Relaxed point defects in HoY3Fe4Ge8O28 (P1)

Each is one defect in a periodic cell, named by the atoms that it adds and removes. Nearby atoms may have rearranged, and its site needn't be the most stable one. Unless it was free, the lattice is the bulk crystal's, which may come from another functional.

One interstitial Zn atom (Fe8Ge16Ho2O56Y6Zn, net moment 2 μB), relaxed in r2SCAN+U with the lattice free:
89
Lattice="-4.8926 -0.0545 9.57 -6.6848 8.7024 -0.0583 -20.0669 8.6921 -0.0823" pbc="T T T"
Fe -16.717 7.835 -0.002
Y -20.057 12.243 -0.024
O -8.292 4.751 0.916
O -8.41 7.703 0.926
O -11.327 9.023 0.93
O -17.88 12.037 0.87
O -21.823 13.185 0.908
O -4.604 3.153 1.029
O -14.96 7.522 0.96
O -20.531 10.319 1.137
O -10.496 6.17 1.165
O -13.884 10.432 1.159
O -23.838 14.674 1.164
O -17.742 9.221 1.259
O -13.071 5.738 1.732
Ge -21.542 14.707 1.742
Ge -8.128 6.221 1.82
Ge -4.41 1.714 2.021
O -6.339 6.469 2
Ge -17.539 10.79 2.037
Fe -19.119 8.553 2.489
Ge -11.561 6.06 2.59
Ge -24.807 14.64 2.611
Ge -21.203 10.434 2.743
Ge -14.265 10.571 2.844
O -2.899 1.573 2.945
O -16.061 11.004 2.956
O -18.728 10.623 3.329
O -5.507 1.693 3.418
O -8.796 6.131 3.412
O -15.394 6.04 3.453
O -7.308 3.453 3.62
O -11.274 4.665 3.62
O -17.892 7.401 3.622
O -11.435 7.498 3.609
O -20.791 8.92 3.589
O -20.943 11.912 3.625
O -24.621 13.246 3.626
O -14.307 9.049 3.709
Fe -19.182 12.156 4.617
Y -9.159 4.267 4.659
Y -15.887 7.86 4.696
Y -9.206 7.874 4.698
Fe -12.572 8.74 4.686
Y -22.491 13.007 4.749
Fe -5.804 3.462 4.828
Zn -19.336 8.746 5.193
O -13.757 7.541 5.729
O -17.489 8.969 5.735
O -10.862 8.953 5.722
O -24.189 11.958 5.737
O -17.555 12.051 5.704
O -13.65 4.731 5.78
O -7.012 4.66 5.808
O -27.308 16.173 5.756
O -6.247 1.766 5.998
O -16.353 6.096 5.983
O -9.657 6.087 5.974
O -19.581 10.564 6.015
O -15.53 10.661 6.393
O -22.173 10.46 6.485
Ge -17.329 10.522 6.525
Ge -23.959 10.441 6.563
Ge -26.983 14.768 6.745
Ge -13.44 6.162 6.79
Ge -7.363 1.804 7.38
Ge -20.663 10.497 7.418
Ge -16.995 6.101 7.583
O -25.455 14.954 7.61
Ge -10.07 6.168 7.669
O -11.926 6.495 7.652
O -28.092 14.661 8.102
O -14.514 6.118 8.208
O -24.571 10.445 8.18
O -17.803 10.447 8.188
O -13.901 9.033 8.3
O -16.679 7.585 8.437
O -20.345 9.084 8.37
O -20.458 11.936 8.409
O -23.389 13.31 8.374
O -7.095 3.149 8.467
O -29.992 16.382 8.465
O -10.104 4.645 8.555
Ho -11.838 8.568 9.117
Fe -14.937 4.522 9.438
Ho -18.382 8.643 9.388
Y -11.641 3.447 9.527
Fe -8.331 4.345 9.511
Fe -15.029 7.774 9.473
